Relaxed structures: R3m InSe(0001) on Fm-3m GeTe(111)

2 cells of InSe(0001) on 2 of GeTe(111), with [1-210] along [10-1]; the film is strained by +4.5% and +4.5% in the plane and −3.3% along its normal. The learned potential PET-MAD placed the film on the substrate, for up to three pairs of terminations. DFT then relaxed up to 6 Å on each side of the interface, with the rest of the substrate held and the rest of the film rigid, and the same atoms of each slab alone.

The strained slab of R3m InSe(0001) alone (12 In and 12 Se atoms), relaxed in r2SCAN+rVV10:
24
Lattice="4.2036 0 0 0 7.2808 0 0 0 34.56" pbc="T T F"
Se 0.008 2.551 6.552
Se 2.112 6.191 6.554
In 2.11 1.339 7.724
In 0.009 4.978 7.724
In 2.106 1.329 10.525
In 0.004 4.969 10.525
Se 0.003 2.544 11.689
Se 2.105 6.184 11.689
Se 4.199 0.111 14.712
Se 2.098 3.751 14.712
In 4.2 2.537 15.882
In 2.098 6.178 15.882
In 0.003 2.545 18.676
In 2.105 6.185 18.676
Se 0.003 0.117 19.842
Se 2.105 3.757 19.842
Se 2.098 1.324 22.865
Se 4.199 4.965 22.865
In 4.2 0.11 24.035
In 2.098 3.751 24.035
In 0.005 0.117 26.837
In 2.107 3.757 26.837
Se 2.106 1.33 28.007
Se 0.004 4.97 28.007
